Relaxed structures from a DFT study of N on C's site next to a vacancy of Si in SiC (P63mc); 4H polytype

They can include metastable forms, forms that only their symmetry keeps from distorting, and reference structures, such as a clean host or a free molecule. Many lattices were held, and may come from another functional. Learned potentials proposed many of the starting structures, and made any amorphous part.

A supercell with the defect (47 C, 1 N and 47 Si atoms, charge -1, net moment 2 μB), relaxed in r2SCAN:
95
Lattice="9.2337 5.3311 0 -9.2337 5.3311 0 0 5.3311 10.0772" pbc="T T T"
Si 4.618 2.673 0.009
Si -6.15 5.333 0.002
Si 0.001 5.334 0.002
Si 3.082 5.328 0.011
Si -1.545 8.01 0.007
Si 4.627 7.987 0.009
C -1.539 2.645 1.861
C 1.537 2.663 1.892
C -6.158 5.329 1.895
C -3.079 5.326 1.889
C -0.003 5.326 1.895
C 3.067 5.327 1.898
C -4.625 7.988 1.898
C -1.536 7.99 1.895
C 1.534 7.996 1.888
C 4.615 8 1.896
C -0.018 10.671 1.861
C 6.139 5.319 2.014
Si -0.004 1.772 2.513
Si -4.616 4.44 2.526
Si -1.542 4.429 2.509
Si 1.538 4.44 2.525
Si 4.626 4.446 2.507
Si -6.156 7.106 2.524
Si -3.078 7.107 2.52
Si -0.003 7.105 2.522
Si 3.079 7.105 2.517
Si 6.151 7.076 2.492
Si -1.566 9.78 2.493
Si 1.527 9.776 2.506
C -1.538 4.438 4.411
C 1.536 4.439 4.42
C -6.158 7.105 4.418
C -3.075 7.106 4.42
C 0.003 7.103 4.417
C 3.079 7.107 4.413
C 6.158 7.118 4.414
C -4.631 9.765 4.422
C -1.527 9.766 4.417
C 1.537 9.773 4.405
C 4.623 9.779 4.425
C 0 12.436 4.41
Si -0.001 5.329 5.042
Si 3.08 5.328 5.041
Si -7.696 7.994 5.042
Si -4.619 7.999 5.041
Si -1.535 7.999 5.042
Si 1.54 7.997 5.037
Si 4.621 7.998 5.039
Si 7.692 7.994 5.038
Si -3.079 10.662 5.019
Si -0.002 10.659 5.038
Si 3.076 10.661 5.038
Si -3.069 5.335 5.059
C 0.002 5.333 6.932
C -4.611 7.996 6.923
C -1.535 7.998 6.933
C 1.54 7.999 6.926
C 4.615 8 6.922
C -6.154 10.665 6.929
C -3.075 10.664 6.923
C 0.005 10.667 6.926
C 3.079 10.659 6.921
C -1.533 13.33 6.921
C 1.542 13.329 6.931
C 6.18 10.674 6.969
Si -1.512 6.237 7.601
Si 1.545 6.223 7.562
Si -6.148 8.886 7.562
Si -3.078 8.886 7.552
Si 0.005 8.894 7.561
Si 3.082 8.888 7.56
Si 6.157 8.889 7.579
Si -4.613 11.556 7.561
Si -1.538 11.556 7.56
Si 1.544 11.552 7.565
Si 4.621 11.55 7.577
Si -0.003 14.218 7.556
N -1.308 6.354 9.349
C 6.149 8.718 9.406
C -3.059 8.862 9.448
C 4.462 11.632 9.406
C -0.014 14.246 9.449
C 1.557 6.223 9.457
C -6.154 8.895 9.457
C 0.012 8.902 9.456
C 3.076 8.885 9.456
C -4.618 11.535 9.457
C -1.53 11.545 9.457
C 1.524 11.559 9.461
Si -0.014 5.369 10.045
Si -1.512 7.967 10.044
Si 1.545 8 10.075
Si -3.068 10.654 10.072
Si 1.537 13.339 10.072

A supercell with the defect (47 C, 1 N and 47 Si atoms, charge -1, net moment 2 μB), relaxed in HSE06:
95
Lattice="9.2337 5.3311 0 -9.2337 5.3311 0 0 5.3311 10.0772" pbc="T T T"
Si 4.616 2.67 0.01
Si -6.15 5.333 0.002
Si 0.001 5.335 0.002
Si 3.079 5.328 0.012
Si -1.543 8.008 0.008
Si 4.626 7.989 0.009
C -1.539 2.645 1.861
C 1.537 2.663 1.893
C -6.159 5.328 1.896
C -3.079 5.326 1.889
C -0.004 5.326 1.896
C 3.067 5.327 1.899
C -4.625 7.987 1.899
C -1.536 7.99 1.895
C 1.534 7.996 1.889
C 4.615 8 1.896
C -0.018 10.671 1.861
C 6.138 5.319 2.011
Si -0.005 1.772 2.514
Si -4.616 4.44 2.526
Si -1.542 4.428 2.509
Si 1.537 4.44 2.525
Si 4.625 4.446 2.508
Si -6.157 7.106 2.524
Si -3.078 7.107 2.52
Si -0.003 7.105 2.522
Si 3.079 7.105 2.517
Si 6.15 7.076 2.493
Si -1.567 9.78 2.494
Si 1.526 9.776 2.506
C -1.538 4.438 4.411
C 1.536 4.439 4.421
C -6.158 7.104 4.419
C -3.075 7.106 4.42
C 0.003 7.103 4.418
C 3.079 7.107 4.414
C 6.158 7.118 4.414
C -4.632 9.765 4.422
C -1.526 9.766 4.417
C 1.536 9.773 4.405
C 4.623 9.779 4.425
C 0 12.436 4.41
Si -0.001 5.329 5.042
Si 3.079 5.328 5.041
Si -7.696 7.994 5.042
Si -4.619 7.999 5.041
Si -1.535 7.999 5.041
Si 1.54 7.997 5.037
Si 4.621 7.997 5.039
Si 7.692 7.994 5.038
Si -3.079 10.662 5.017
Si -0.002 10.659 5.038
Si 3.076 10.661 5.038
Si -3.069 5.335 5.059
C 0.003 5.333 6.932
C -4.611 7.996 6.923
C -1.535 7.999 6.933
C 1.541 7.999 6.926
C 4.616 8.001 6.922
C -6.153 10.665 6.929
C -3.075 10.665 6.922
C 0.005 10.667 6.927
C 3.08 10.659 6.921
C -1.533 13.33 6.921
C 1.543 13.329 6.932
C 6.181 10.675 6.969
Si -1.509 6.239 7.6
Si 1.546 6.223 7.563
Si -6.148 8.887 7.562
Si -3.078 8.887 7.552
Si 0.005 8.894 7.562
Si 3.082 8.888 7.561
Si 6.157 8.888 7.576
Si -4.612 11.556 7.561
Si -1.538 11.556 7.56
Si 1.545 11.552 7.565
Si 4.621 11.55 7.574
Si -0.002 14.218 7.556
N -1.302 6.358 9.346
C 6.149 8.716 9.407
C -3.059 8.862 9.448
C 4.461 11.632 9.406
C -0.014 14.247 9.45
C 1.558 6.223 9.457
C -6.154 8.896 9.457
C 0.013 8.903 9.456
C 3.076 8.885 9.456
C -4.618 11.535 9.457
C -1.529 11.545 9.457
C 1.524 11.559 9.461
Si -0.013 5.371 10.043
Si -1.51 7.968 10.043
Si 1.545 8 10.075
Si -3.068 10.655 10.072
Si 1.537 13.339 10.072

A supercell with the defect (47 C, 1 N and 47 Si atoms, charge -1, net moment 2 μB), relaxed in PBEsol:
95
Lattice="9.2337 5.3311 0 -9.2337 5.3311 0 0 5.3311 10.0772" pbc="T T T"
Si 4.619 2.677 0.005
Si -6.149 5.332 0.002
Si 0.001 5.335 0.001
Si 3.086 5.329 0.008
Si -1.549 8.015 0.004
Si 4.629 7.98 0.006
C -1.54 2.646 1.86
C 1.536 2.662 1.892
C -6.159 5.328 1.895
C -3.079 5.327 1.887
C -0.004 5.325 1.895
C 3.066 5.326 1.897
C -4.626 7.987 1.897
C -1.536 7.989 1.894
C 1.534 7.996 1.888
C 4.614 8.001 1.895
C -0.017 10.67 1.86
C 6.138 5.32 2.017
Si -0.005 1.772 2.514
Si -4.616 4.441 2.525
Si -1.543 4.429 2.508
Si 1.536 4.439 2.524
Si 4.618 4.442 2.507
Si -6.158 7.105 2.523
Si -3.079 7.107 2.519
Si -0.003 7.104 2.521
Si 3.079 7.104 2.516
Si 6.15 7.084 2.493
Si -1.56 9.776 2.494
Si 1.527 9.775 2.505
C -1.538 4.438 4.409
C 1.536 4.439 4.42
C -6.158 7.104 4.417
C -3.075 7.106 4.417
C 0.003 7.103 4.416
C 3.079 7.107 4.413
C 6.157 7.117 4.412
C -4.63 9.765 4.42
C -1.528 9.766 4.415
C 1.536 9.773 4.404
C 4.623 9.779 4.423
C 0 12.436 4.41
Si -0.002 5.328 5.042
Si 3.078 5.329 5.042
Si -7.695 7.994 5.042
Si -4.618 7.997 5.041
Si -1.535 7.997 5.041
Si 1.54 7.997 5.037
Si 4.62 7.999 5.039
Si 7.693 7.995 5.038
Si -3.079 10.662 5.017
Si -0.001 10.66 5.039
Si 3.076 10.661 5.039
Si -3.069 5.334 5.057
C 0.001 5.332 6.931
C -4.61 7.994 6.923
C -1.536 7.998 6.932
C 1.539 7.998 6.926
C 4.616 8.001 6.922
C -6.153 10.664 6.929
C -3.076 10.665 6.92
C 0.005 10.667 6.927
C 3.08 10.658 6.921
C -1.535 13.331 6.921
C 1.543 13.328 6.932
C 6.18 10.674 6.962
Si -1.515 6.235 7.599
Si 1.544 6.223 7.562
Si -6.147 8.885 7.562
Si -3.078 8.887 7.552
Si 0.003 8.893 7.561
Si 3.081 8.888 7.56
Si 6.156 8.891 7.583
Si 4.622 11.547 7.583
Si -4.613 11.558 7.56
Si -1.539 11.557 7.56
Si 1.546 11.552 7.566
Si -0.002 14.218 7.556
N -1.316 6.35 9.352
C 6.147 8.739 9.413
C -3.06 8.865 9.447
C 4.482 11.619 9.414
C -0.012 14.245 9.45
C 1.556 6.221 9.457
C -6.151 8.893 9.457
C 0.011 8.902 9.456
C 3.073 8.884 9.455
C -4.618 11.537 9.456
C -1.53 11.548 9.456
C 1.526 11.558 9.461
Si -0.014 5.368 10.044
Si -1.514 7.969 10.042
Si 1.544 7.998 10.074
Si -3.069 10.656 10.07
Si 1.538 13.338 10.071

A supercell with the defect (47 C, 1 N and 47 Si atoms, charge -1, net moment 2 μB), relaxed in RPBE:
95
Lattice="9.2337 5.3311 0 -9.2337 5.3311 0 0 5.3311 10.0772" pbc="T T T"
Si 4.621 2.678 0.006
Si -6.149 5.332 0.002
Si 0.001 5.335 0.001
Si 3.088 5.329 0.008
Si -1.55 8.016 0.004
Si 4.629 7.979 0.006
C -1.54 2.646 1.861
C 1.536 2.662 1.892
C -6.159 5.328 1.895
C -3.079 5.326 1.888
C -0.004 5.326 1.895
C 3.067 5.326 1.897
C -4.626 7.988 1.897
C -1.536 7.989 1.894
C 1.534 7.996 1.888
C 4.615 8.001 1.895
C -0.018 10.67 1.861
C 6.139 5.319 2.004
Si -0.005 1.772 2.514
Si -4.616 4.441 2.525
Si -1.543 4.429 2.509
Si 1.537 4.44 2.524
Si 4.621 4.443 2.506
Si -6.158 7.105 2.523
Si -3.079 7.107 2.519
Si -0.003 7.105 2.521
Si 3.079 7.104 2.517
Si 6.15 7.081 2.492
Si -1.562 9.777 2.492
Si 1.527 9.775 2.506
C -1.539 4.438 4.409
C 1.536 4.439 4.42
C -6.158 7.104 4.418
C -3.075 7.106 4.418
C 0.003 7.103 4.417
C 3.079 7.107 4.413
C 6.157 7.117 4.411
C -4.63 9.765 4.419
C -1.528 9.767 4.414
C 1.536 9.773 4.404
C 4.623 9.779 4.423
C 0 12.436 4.41
Si -0.002 5.329 5.042
Si 3.079 5.328 5.041
Si -7.695 7.994 5.042
Si -4.618 7.997 5.041
Si -1.536 7.997 5.041
Si 1.54 7.997 5.037
Si 4.621 7.998 5.039
Si 7.692 7.995 5.038
Si -3.079 10.662 5.017
Si -0.001 10.66 5.038
Si 3.077 10.661 5.039
Si -3.069 5.334 5.058
C 0.001 5.332 6.932
C -4.611 7.994 6.924
C -1.536 7.998 6.933
C 1.54 7.998 6.926
C 4.616 8.002 6.922
C -6.153 10.664 6.929
C -3.076 10.665 6.92
C 0.005 10.667 6.927
C 3.081 10.659 6.922
C -1.535 13.331 6.922
C 1.543 13.329 6.932
C 6.18 10.674 6.964
Si -1.516 6.235 7.6
Si 1.544 6.223 7.562
Si -6.147 8.885 7.563
Si -3.078 8.887 7.552
Si 0.004 8.893 7.561
Si 3.081 8.888 7.561
Si 6.156 8.892 7.585
Si 4.623 11.547 7.584
Si -4.612 11.558 7.561
Si -1.539 11.557 7.56
Si 1.546 11.552 7.566
Si -0.002 14.218 7.556
N -1.331 6.342 9.359
C 6.147 8.749 9.416
C -3.06 8.864 9.448
C 4.49 11.615 9.417
C -0.013 14.245 9.45
C 1.555 6.221 9.457
C -6.15 8.893 9.457
C 0.01 8.901 9.456
C 3.074 8.884 9.455
C -4.618 11.539 9.456
C -1.53 11.549 9.456
C 1.527 11.558 9.461
Si -0.016 5.367 10.045
Si -1.515 7.968 10.044
Si 1.544 7.999 10.074
Si -3.069 10.656 10.07
Si 1.538 13.338 10.071
